Relaxed structures from a DFT study of Ir on Si's site in SiC (P63mc)

They can include metastable forms and reference structures, such as a clean host or a free molecule. Learned potentials proposed many of the starting structures, and made any amorphous part.

A periodic cell (C200IrSi199, charge +1), relaxed in HSE06:
400
Lattice="15.3638 0 0 -7.6819 13.3055 0 0 0 20.1123" pbc="T T T"
C -0.002 0.001 1.883
C 3.065 0.007 1.876
C 6.152 0.007 1.876
C 9.219 0.001 1.883
C 12.291 0.001 1.884
C -1.537 2.661 1.884
C 1.534 2.663 1.882
C 4.609 2.662 1.884
C 7.684 2.663 1.882
C 10.755 2.661 1.884
C -3.073 5.321 1.883
C 0 5.32 1.882
C 3.072 5.323 1.884
C 6.145 5.323 1.884
C 9.218 5.32 1.882
C -1.535 7.974 1.876
C 1.537 7.983 1.884
C 4.609 7.984 1.884
C 7.681 7.983 1.884
C 10.753 7.974 1.876
C -3.073 10.645 1.901
C 0.009 10.648 1.876
C 3.074 10.646 1.882
C 6.143 10.646 1.882
C 9.209 10.648 1.876
Si -0.002 1.776 2.511
Si 3.07 1.782 2.507
Si 6.148 1.782 2.507
Si 9.22 1.776 2.511
Si 12.291 1.774 2.512
Si -1.536 4.433 2.511
Si 1.536 4.436 2.51
Si 4.609 4.437 2.512
Si 7.681 4.436 2.51
Si 10.754 4.433 2.511
Si -3.073 7.091 2.507
Si 0.005 7.091 2.507
Si 3.074 7.096 2.512
Si 6.144 7.096 2.512
Si 9.213 7.091 2.507
Si -4.631 9.745 2.473
Si -1.515 9.745 2.473
Si 1.544 9.757 2.507
Si 4.609 9.757 2.51
Si 7.674 9.757 2.507
Si -6.15 12.422 2.507
Si -3.073 12.444 2.473
Si 0.004 12.422 2.507
Si 3.074 12.419 2.511
Si 6.143 12.419 2.511
C -0.002 1.776 4.405
C 3.069 1.788 4.402
C 6.149 1.788 4.402
C 9.22 1.776 4.405
C 12.291 1.774 4.405
C -1.536 4.433 4.405
C 1.538 4.437 4.404
C 4.609 4.437 4.405
C 7.68 4.437 4.404
C 10.754 4.433 4.405
C -3.073 7.089 4.404
C 0.009 7.087 4.402
C 3.074 7.096 4.405
C 6.144 7.096 4.405
C 9.208 7.087 4.402
C -4.689 9.712 4.377
C -1.457 9.712 4.377
C 1.55 9.754 4.402
C 4.609 9.756 4.404
C 7.668 9.754 4.402
C -6.152 12.423 4.404
C 0.006 12.423 4.404
C 3.075 12.419 4.405
C 6.143 12.419 4.405
C -3.073 12.511 4.377
Si 3.036 0.03 5.043
Si 6.181 0.03 5.043
Si 9.229 0.006 5.029
Si 12.291 0.003 5.028
Si 15.353 0.006 5.029
Si 1.528 2.668 5.03
Si 4.609 2.669 5.029
Si 7.689 2.668 5.03
Si 10.756 2.66 5.028
Si 13.825 2.66 5.028
Si 0.001 5.313 5.03
Si 3.074 5.323 5.028
Si 6.144 5.323 5.028
Si 9.217 5.313 5.03
Si 12.291 5.31 5.029
Si -1.529 7.938 5.043
Si 10.747 7.938 5.043
Si 1.542 7.98 5.029
Si 4.609 7.982 5.028
Si 7.675 7.98 5.029
Ir -3.073 10.645 5.003
Si 3.082 10.648 5.03
Si 6.136 10.648 5.03
Si 0.043 10.661 5.043
Si 9.174 10.661 5.043
C -0.002 0.001 6.915
C 3.068 0.006 6.92
C 6.15 0.006 6.92
C 9.22 0.001 6.915
C 12.291 0.001 6.914
C -1.537 2.661 6.914
C 1.535 2.663 6.914
C 4.609 2.662 6.913
C 7.683 2.663 6.914
C 10.755 2.661 6.914
C -3.073 5.321 6.915
C 0.001 5.32 6.914
C 3.073 5.323 6.913
C 6.145 5.323 6.913
C 9.217 5.32 6.914
C -1.534 7.977 6.92
C 1.536 7.984 6.913
C 4.609 7.983 6.913
C 7.681 7.984 6.913
C 10.752 7.977 6.92
C 0.007 10.646 6.92
C 3.075 10.645 6.914
C 6.143 10.645 6.914
C 9.211 10.646 6.92
C -3.073 10.645 6.978
Si 4.609 0.893 7.548
Si 10.757 0.889 7.546
Si 13.825 0.889 7.546
Si -0.002 3.548 7.546
Si 9.219 3.548 7.546
Si 12.291 3.546 7.546
Si 3.072 3.55 7.545
Si 6.146 3.55 7.545
Si 1.537 6.208 7.545
Si 4.609 6.21 7.544
Si 7.681 6.208 7.545
Si 0.005 8.868 7.548
Si 3.074 8.87 7.545
Si 6.143 8.87 7.545
Si 9.213 8.868 7.548
Si 4.609 11.533 7.546
Si 1.528 0.895 7.55
Si 7.69 0.895 7.551
Si -1.534 6.199 7.551
Si 10.752 6.199 7.551
Si -3.073 8.836 7.564
Si -4.639 11.549 7.564
Si -1.507 11.549 7.564
Si 1.547 11.535 7.551
Si 7.671 11.535 7.55
C 1.535 0.889 9.438
C 4.609 0.887 9.436
C 7.683 0.889 9.438
C 10.755 0.888 9.435
C 13.827 0.888 9.435
C -0.001 3.548 9.436
C 3.072 3.548 9.435
C 6.145 3.548 9.435
C 9.218 3.548 9.436
C 12.291 3.548 9.435
C -1.536 6.208 9.438
C 1.536 6.209 9.435
C 4.609 6.21 9.434
C 7.682 6.209 9.435
C 10.754 6.208 9.438
C -3.073 8.867 9.445
C 0 8.871 9.436
C 3.073 8.871 9.435
C 6.145 8.871 9.435
C 9.218 8.871 9.436
C -4.612 11.533 9.445
C -1.534 11.533 9.445
C 1.538 11.532 9.438
C 4.609 11.532 9.436
C 7.68 11.533 9.438
Si -0.002 0.002 10.061
Si 3.071 0.006 10.063
Si 6.147 0.006 10.063
Si 9.22 0.002 10.061
Si 12.291 0.001 10.059
Si -1.537 2.661 10.059
Si 1.536 2.663 10.059
Si 4.609 2.664 10.058
Si 7.682 2.663 10.059
Si 10.755 2.661 10.059
Si -3.073 5.32 10.061
Si 0.001 5.321 10.059
Si 3.073 5.323 10.057
Si 6.145 5.323 10.057
Si 9.217 5.321 10.059
Si -1.533 7.98 10.063
Si 1.538 7.982 10.058
Si 4.609 7.983 10.057
Si 7.68 7.982 10.058
Si 10.75 7.98 10.063
Si -3.073 10.645 10.064
Si 0.005 10.643 10.063
Si 3.074 10.644 10.059
Si 6.143 10.644 10.059
Si 9.213 10.643 10.063
C -0.001 0.001 11.944
C 3.072 0.001 11.945
C 6.145 0.001 11.945
C 9.218 0.001 11.944
C 12.291 0 11.942
C -1.537 2.661 11.942
C 1.536 2.662 11.943
C 4.609 2.662 11.942
C 7.682 2.662 11.943
C 10.755 2.661 11.942
C -3.073 5.322 11.944
C 0 5.322 11.943
C 3.073 5.323 11.942
C 6.145 5.323 11.942
C 9.218 5.322 11.943
C -4.61 7.983 11.945
C -1.536 7.983 11.945
C 1.536 7.984 11.942
C 4.609 7.984 11.942
C 7.682 7.984 11.942
C -6.146 10.644 11.945
C -3.073 10.645 11.944
C 0 10.644 11.945
C 3.073 10.644 11.943
C 6.145 10.644 11.943
Si 0 1.775 12.572
Si 3.072 1.776 12.573
Si 6.145 1.776 12.573
Si 9.218 1.775 12.572
Si 12.291 1.774 12.572
Si -1.536 4.435 12.572
Si 1.537 4.436 12.572
Si 4.609 4.436 12.571
Si 7.681 4.436 12.572
Si 10.754 4.435 12.572
Si -3.073 7.095 12.573
Si 0.001 7.096 12.573
Si 3.073 7.096 12.571
Si 6.145 7.096 12.571
Si 9.217 7.096 12.573
Si -4.61 9.757 12.574
Si -1.536 9.757 12.574
Si 1.538 9.757 12.573
Si 4.609 9.757 12.572
Si 7.68 9.757 12.573
Si -6.147 12.419 12.573
Si -3.073 12.42 12.574
Si 0.001 12.419 12.573
Si 3.073 12.419 12.572
Si 6.145 12.419 12.572
C 0 1.775 14.462
C 3.073 1.775 14.463
C 6.145 1.775 14.463
C 9.218 1.775 14.462
C 12.291 1.774 14.462
C -1.536 4.435 14.462
C 1.537 4.436 14.462
C 4.609 4.436 14.462
C 7.681 4.436 14.462
C 10.754 4.435 14.462
C -3.073 7.096 14.463
C 0 7.097 14.463
C 3.073 7.097 14.462
C 6.145 7.097 14.462
C 9.218 7.097 14.463
C -4.609 9.758 14.463
C -1.537 9.758 14.463
C 1.536 9.757 14.463
C 4.609 9.757 14.462
C 7.681 9.757 14.463
C -6.146 12.419 14.463
C -3.073 12.419 14.463
C 0 12.419 14.463
C 3.073 12.419 14.462
C 6.145 12.419 14.462
Si -0.001 0.001 15.082
Si 3.072 0.001 15.083
Si 6.146 0.001 15.083
Si 9.219 0.001 15.082
Si 12.291 0.001 15.083
Si -1.537 2.661 15.083
Si 1.536 2.662 15.083
Si 4.609 2.662 15.083
Si 7.682 2.662 15.083
Si 10.755 2.661 15.083
Si -3.073 5.322 15.082
Si 0 5.322 15.083
Si 3.073 5.323 15.083
Si 6.145 5.323 15.083
Si 9.218 5.322 15.083
Si -4.61 7.983 15.083
Si -1.536 7.983 15.083
Si 1.537 7.983 15.083
Si 4.609 7.983 15.083
Si 7.681 7.983 15.083
Si -6.146 10.645 15.083
Si -3.073 10.645 15.083
Si 0 10.645 15.083
Si 3.073 10.645 15.083
Si 6.145 10.645 15.083
C -0.001 0.001 16.968
C 3.072 0.001 16.969
C 6.146 0.001 16.969
C 9.219 0.001 16.968
C 12.291 0 16.969
C -1.537 2.661 16.969
C 1.536 2.662 16.969
C 4.609 2.662 16.969
C 7.682 2.662 16.969
C 10.755 2.661 16.969
C -3.073 5.322 16.968
C 0 5.322 16.969
C 3.073 5.323 16.969
C 6.145 5.323 16.969
C 9.218 5.322 16.969
C -4.609 7.983 16.969
C -1.536 7.983 16.969
C 1.537 7.983 16.969
C 4.609 7.983 16.969
C 7.681 7.983 16.969
C -6.146 10.645 16.969
C -3.073 10.645 16.97
C 0 10.645 16.969
C 3.073 10.644 16.969
C 6.145 10.644 16.969
Si 1.535 0.888 17.594
Si 4.609 0.889 17.594
Si 7.683 0.888 17.594
Si 10.755 0.888 17.596
Si 13.827 0.888 17.596
Si -0.001 3.548 17.596
Si 3.072 3.549 17.596
Si 6.146 3.549 17.596
Si 9.218 3.548 17.596
Si 12.291 3.548 17.596
Si -1.536 6.208 17.594
Si 1.536 6.209 17.596
Si 4.609 6.21 17.597
Si 7.681 6.209 17.596
Si 10.754 6.208 17.594
Si -3.073 8.87 17.594
Si 0.001 8.87 17.594
Si 3.073 8.871 17.596
Si 6.145 8.871 17.596
Si 9.217 8.87 17.594
Si -4.61 11.532 17.594
Si -1.536 11.532 17.594
Si 1.538 11.533 17.594
Si 4.609 11.532 17.596
Si 7.68 11.533 17.594
C 1.533 0.889 19.486
C 4.609 0.888 19.488
C 7.684 0.889 19.486
C 10.755 0.888 19.489
C 13.827 0.888 19.489
C -0.001 3.548 19.488
C 3.072 3.549 19.489
C 6.146 3.549 19.489
C 9.219 3.548 19.488
C 12.291 3.548 19.489
C -1.537 6.207 19.486
C 1.536 6.209 19.489
C 4.609 6.21 19.489
C 7.682 6.209 19.489
C 10.755 6.207 19.486
C -3.073 8.87 19.49
C 0.001 8.87 19.488
C 3.073 8.871 19.489
C 6.145 8.871 19.489
C 9.217 8.87 19.488
C -4.61 11.532 19.49
C -1.536 11.532 19.49
C 1.539 11.533 19.486
C 4.609 11.533 19.488
C 7.679 11.533 19.486
Si -0.002 0.002 20.107
Si 3.069 0.005 20.099
Si 6.149 0.005 20.099
Si 9.22 0.002 20.107
Si 12.291 0.001 20.108
Si -1.537 2.661 20.108
Si 1.535 2.663 20.107
Si 4.609 2.663 20.107
Si 7.683 2.663 20.107
Si 10.755 2.661 20.108
Si -3.073 5.32 20.107
Si 0 5.321 20.107
Si 3.073 5.323 20.109
Si 6.145 5.323 20.109
Si 9.218 5.321 20.107
Si -1.535 7.978 20.099
Si 1.538 7.983 20.107
Si 4.609 7.983 20.109
Si 7.68 7.983 20.107
Si 10.753 7.978 20.099
Si -3.073 10.645 20.1
Si 0.005 10.646 20.099
Si 3.074 10.645 20.107
Si 6.144 10.645 20.107
Si 9.212 10.646 20.099

A periodic cell (C200IrSi199, net moment 1 μB), relaxed in HSE06:
400
Lattice="15.3638 0 0 -7.6819 13.3055 0 0 0 20.1123" pbc="T T T"
Si -0.001 0 -0.002
Si 3.073 0 -0.002
Si -1.537 2.661 -0.002
Si 1.536 2.661 -0.001
Si 4.609 2.661 -0.002
Si 0 5.323 -0.002
Si 3.072 5.323 -0.002
C 9.218 5.231 1.826
C -4.531 8.029 1.826
C 7.603 8.029 1.826
C 0 0.001 1.886
C 3.072 0.001 1.886
C 6.147 -0.001 1.883
C 12.289 -0.001 1.883
C 7.679 2.648 1.881
C 10.757 2.648 1.881
C -1.536 2.661 1.886
C 1.536 2.661 1.886
C 4.608 2.661 1.886
C -3.071 5.321 1.887
C 0.001 5.322 1.886
C 3.071 5.322 1.886
C 6.143 5.321 1.887
C -1.524 7.988 1.881
C 1.536 7.985 1.883
C 4.596 7.988 1.881
C -6.146 10.647 1.887
C 0.001 10.645 1.884
C 3.071 10.645 1.884
C -3.063 10.653 1.881
C 6.135 10.653 1.881
C 1.536 13.304 1.884
Si 0 1.775 2.515
Si 3.072 1.775 2.515
Si 6.142 1.77 2.515
Si 9.218 1.77 2.515
Si 12.294 1.77 2.515
Si -1.534 4.433 2.515
Si 1.536 4.435 2.515
Si 4.606 4.433 2.515
Si 7.665 4.415 2.523
Si 10.771 4.415 2.523
Si -3.048 7.092 2.523
Si 0.005 7.095 2.515
Si 3.067 7.095 2.515
Si 6.12 7.092 2.523
Ir 9.218 7.096 2.515
Si -4.601 9.782 2.523
Si -1.533 9.76 2.515
Si 1.536 9.758 2.513
Si 4.605 9.76 2.515
Si 7.673 9.782 2.523
Si -6.146 12.422 2.515
Si -3.071 12.424 2.515
Si 0.001 12.418 2.513
Si 3.072 12.418 2.513
Si 6.143 12.424 2.515
C 0 1.774 4.407
C 3.072 1.774 4.407
C 6.145 1.774 4.407
C 9.218 1.774 4.407
C 12.291 1.774 4.407
C -1.538 4.436 4.408
C 1.536 4.435 4.407
C 4.61 4.436 4.408
C 7.683 4.435 4.412
C 10.753 4.435 4.412
C -3.073 7.098 4.412
C 0 7.096 4.407
C 3.072 7.096 4.407
C 6.145 7.098 4.412
C -4.608 9.757 4.412
C -1.536 9.758 4.407
C 1.536 9.758 4.406
C 4.608 9.758 4.407
C 7.68 9.757 4.412
C -6.146 12.418 4.408
C -3.073 12.419 4.407
C 0 12.418 4.406
C 3.072 12.418 4.406
C 6.145 12.419 4.407
C 9.218 7.096 4.571
Si 0 0 5.029
Si 3.072 0 5.029
Si 6.146 0 5.028
Si 9.218 -0.001 5.028
Si 12.29 0 5.028
Si -1.537 2.661 5.029
Si 1.536 2.661 5.028
Si 4.609 2.661 5.029
Si 7.682 2.66 5.031
Si 10.754 2.66 5.031
Si -3.074 5.323 5.033
Si 0 5.322 5.029
Si 3.073 5.322 5.029
Si 6.147 5.323 5.033
Si -1.535 7.984 5.031
Si 1.536 7.984 5.028
Si 4.608 7.984 5.031
Si -6.146 10.643 5.033
Si -3.072 10.645 5.031
Si 0 10.645 5.028
Si 3.072 10.645 5.028
Si 6.144 10.645 5.031
Si 9.218 5.315 5.062
Si -4.603 7.987 5.062
Si 7.675 7.987 5.062
C 0 0 6.914
C 3.073 0 6.914
C 6.145 0 6.914
C 9.218 0 6.914
C 12.291 0 6.914
C -1.537 2.661 6.914
C 1.536 2.661 6.914
C 4.609 2.661 6.914
C 7.682 2.659 6.917
C 10.754 2.659 6.917
C -3.073 5.322 6.918
C 0 5.322 6.914
C 3.073 5.322 6.914
C 6.145 5.322 6.918
C 9.218 5.308 6.943
C -4.597 7.991 6.943
C -1.535 7.985 6.917
C 1.536 7.984 6.914
C 4.607 7.985 6.917
C 7.669 7.991 6.943
C -6.146 10.644 6.918
C -3.071 10.646 6.917
C 0 10.645 6.914
C 3.072 10.645 6.914
C 6.143 10.646 6.917
Si 1.536 0.887 7.543
Si 4.609 0.887 7.543
Si 7.681 0.886 7.544
Si 10.755 0.886 7.544
Si 13.827 0.887 7.543
Si 0 3.548 7.543
Si 3.072 3.548 7.543
Si 6.146 3.548 7.545
Si 12.29 3.548 7.545
Si -1.536 6.21 7.545
Si 1.536 6.209 7.543
Si 4.608 6.21 7.545
Si 0.001 8.871 7.544
Si 3.071 8.871 7.544
Si -4.609 11.532 7.545
Si -1.536 11.533 7.544
Si 1.536 11.532 7.543
Si 4.608 11.533 7.544
Si 7.681 11.532 7.545
Si 9.218 3.54 7.557
Si 7.681 6.209 7.553
Si 10.755 6.209 7.553
Si -3.066 8.874 7.557
Si 6.138 8.874 7.557
Si 9.218 8.871 7.553
C 1.536 0.887 9.434
C 4.609 0.887 9.434
C 7.681 0.886 9.435
C 10.755 0.886 9.435
C 13.827 0.887 9.434
C 0 3.548 9.434
C 3.072 3.548 9.434
C 6.145 3.548 9.436
C 9.218 3.543 9.445
C 12.29 3.548 9.436
C -1.536 6.21 9.436
C 1.536 6.209 9.434
C 4.608 6.21 9.436
C 7.681 6.209 9.443
C 10.755 6.209 9.443
C -3.068 8.873 9.445
C 0.001 8.871 9.435
C 3.071 8.871 9.435
C 6.14 8.873 9.445
C 9.218 8.872 9.443
C -4.609 11.532 9.436
C -1.536 11.532 9.435
C 1.536 11.532 9.434
C 4.608 11.532 9.435
C 7.681 11.532 9.436
Si 0 0 10.056
Si 3.073 0 10.056
Si 6.145 0 10.056
Si 9.218 0 10.056
Si 12.291 0 10.056
Si -1.536 2.661 10.056
Si 1.536 2.661 10.055
Si 4.609 2.661 10.056
Si 7.681 2.659 10.059
Si 10.755 2.659 10.059
Si -3.072 5.322 10.058
Si 0 5.322 10.056
Si 3.072 5.322 10.056
Si 6.144 5.322 10.058
Si 9.218 5.32 10.059
Si -4.608 7.984 10.059
Si -1.534 7.984 10.059
Si 1.536 7.984 10.056
Si 4.606 7.984 10.059
Si 7.68 7.984 10.059
Si -6.146 10.645 10.058
Si -3.072 10.646 10.059
Si 0 10.645 10.056
Si 3.072 10.645 10.056
Si 6.144 10.646 10.059
C 0 0.001 11.941
C 3.072 0.001 11.941
C 6.145 0 11.941
C 9.218 0 11.941
C 12.291 0 11.941
C -1.536 2.661 11.941
C 1.536 2.661 11.941
C 4.608 2.661 11.941
C 7.68 2.66 11.944
C 10.756 2.66 11.944
C -3.072 5.322 11.943
C 0 5.322 11.941
C 3.072 5.322 11.941
C 6.144 5.322 11.943
C 9.218 5.321 11.944
C -4.609 7.984 11.944
C -1.535 7.983 11.944
C 1.536 7.983 11.941
C 4.607 7.983 11.944
C 7.681 7.984 11.944
C -6.146 10.646 11.943
C -3.073 10.646 11.944
C 0 10.645 11.941
C 3.072 10.645 11.941
C 6.145 10.646 11.944
Si 0 1.774 12.57
Si 3.072 1.774 12.57
Si 6.144 1.774 12.57
Si 9.218 1.774 12.57
Si 12.292 1.774 12.57
Si -1.536 4.435 12.57
Si 1.536 4.435 12.57
Si 4.608 4.435 12.57
Si 7.681 4.435 12.57
Si 10.755 4.435 12.57
Si -3.072 7.096 12.57
Si 0.001 7.095 12.57
Si 3.071 7.095 12.57
Si 6.144 7.096 12.57
Si 9.218 7.096 12.57
Si -4.609 9.758 12.57
Si -1.536 9.758 12.57
Si 1.536 9.757 12.57
Si 4.608 9.758 12.57
Si 7.681 9.758 12.57
Si -6.146 12.42 12.57
Si -3.073 12.42 12.57
Si 0 12.419 12.57
Si 3.073 12.419 12.57
Si 6.145 12.42 12.57
C 0 1.774 14.462
C 3.072 1.774 14.462
C 6.144 1.774 14.461
C 9.218 1.774 14.461
C 12.292 1.774 14.461
C -1.535 4.434 14.461
C 1.536 4.435 14.462
C 4.607 4.434 14.461
C 7.681 4.435 14.46
C 10.755 4.435 14.46
C -3.072 7.096 14.46
C 0.001 7.095 14.461
C 3.071 7.095 14.461
C 6.144 7.096 14.46
C 9.218 7.096 14.46
C -4.609 9.759 14.46
C -1.536 9.758 14.461
C 1.536 9.757 14.461
C 4.608 9.758 14.461
C 7.682 9.759 14.46
C -6.146 12.42 14.461
C -3.073 12.42 14.461
C -0.001 12.419 14.461
C 3.073 12.419 14.461
C 6.146 12.42 14.461
Si 0 0.001 15.083
Si 3.072 0.001 15.083
Si 6.145 0 15.082
Si 9.218 0 15.082
Si 12.291 0 15.082
Si -1.536 2.661 15.083
Si 1.536 2.661 15.083
Si 4.608 2.661 15.083
Si 7.68 2.66 15.079
Si 10.756 2.66 15.079
Si -3.072 5.321 15.08
Si 0 5.322 15.083
Si 3.072 5.322 15.083
Si 6.144 5.321 15.08
Si 9.218 5.322 15.079
Si -4.609 7.984 15.079
Si -1.535 7.982 15.079
Si 1.536 7.983 15.082
Si 4.607 7.982 15.079
Si 7.681 7.984 15.079
Si -6.146 10.646 15.08
Si -3.073 10.646 15.079
Si 0 10.645 15.082
Si 3.072 10.645 15.082
Si 6.145 10.646 15.079
C 0 0.001 16.969
C 3.072 0.001 16.969
C 6.145 0 16.968
C 9.218 0 16.967
C 12.291 0 16.968
C -1.536 2.661 16.969
C 1.536 2.661 16.97
C 4.608 2.661 16.969
C 7.679 2.659 16.963
C 10.757 2.659 16.963
C -3.071 5.321 16.964
C 0 5.322 16.969
C 3.072 5.322 16.969
C 6.143 5.321 16.964
C 9.218 5.32 16.963
C -4.608 7.984 16.963
C -1.534 7.982 16.963
C 1.536 7.983 16.968
C 4.606 7.982 16.963
C 7.68 7.984 16.963
C -6.146 10.647 16.964
C -3.073 10.648 16.963
C 0 10.645 16.967
C 3.072 10.645 16.967
C 6.145 10.648 16.963
Si 1.536 0.887 17.598
Si 4.609 0.887 17.597
Si 7.681 0.886 17.595
Si 10.755 0.886 17.595
Si 13.827 0.887 17.597
Si 0 3.548 17.598
Si 3.072 3.548 17.598
Si 6.145 3.548 17.595
Si 9.218 3.542 17.585
Si 12.291 3.548 17.595
Si -1.536 6.209 17.595
Si 1.536 6.209 17.597
Si 4.609 6.209 17.595
Si 7.679 6.208 17.587
Si 10.757 6.208 17.587
Si -3.068 8.874 17.585
Si 0 8.871 17.595
Si 3.072 8.871 17.595
Si 6.14 8.874 17.585
Si 9.218 8.874 17.587
Si -4.609 11.532 17.595
Si -1.536 11.532 17.595
Si 1.536 11.531 17.596
Si 4.608 11.532 17.595
Si 7.682 11.532 17.595
C 1.536 0.887 19.49
C 4.609 0.887 19.49
C 7.681 0.885 19.487
C 10.755 0.885 19.487
C 13.827 0.887 19.49
C 0 3.548 19.49
C 3.073 3.548 19.49
C 6.145 3.548 19.489
C 9.218 3.536 19.468
C 12.291 3.548 19.489
C -1.537 6.209 19.489
C 1.536 6.209 19.49
C 4.609 6.209 19.489
C 7.677 6.207 19.475
C 10.759 6.207 19.475
C -3.063 8.876 19.468
C 0.001 8.871 19.487
C 3.071 8.871 19.487
C 6.135 8.876 19.468
C 9.218 8.876 19.475
C -4.609 11.531 19.489
C -1.535 11.533 19.487
C 1.536 11.531 19.488
C 4.608 11.533 19.487
C 7.682 11.531 19.489
Si 6.146 0 20.109
Si 9.218 0 20.109
Si 12.29 0 20.109
Si 7.683 2.66 20.104
Si 10.753 2.66 20.104
Si -3.074 5.323 20.109
Si 6.147 5.323 20.109
Si 9.218 5.321 20.075
Si -4.608 7.984 20.076
Si -1.537 7.985 20.104
Si 1.536 7.984 20.109
Si 4.609 7.985 20.104
Si 7.68 7.984 20.075
Si -6.146 10.643 20.109
Si -3.071 10.644 20.104
Si 0 10.645 20.109
Si 3.072 10.645 20.109
Si 6.143 10.644 20.104
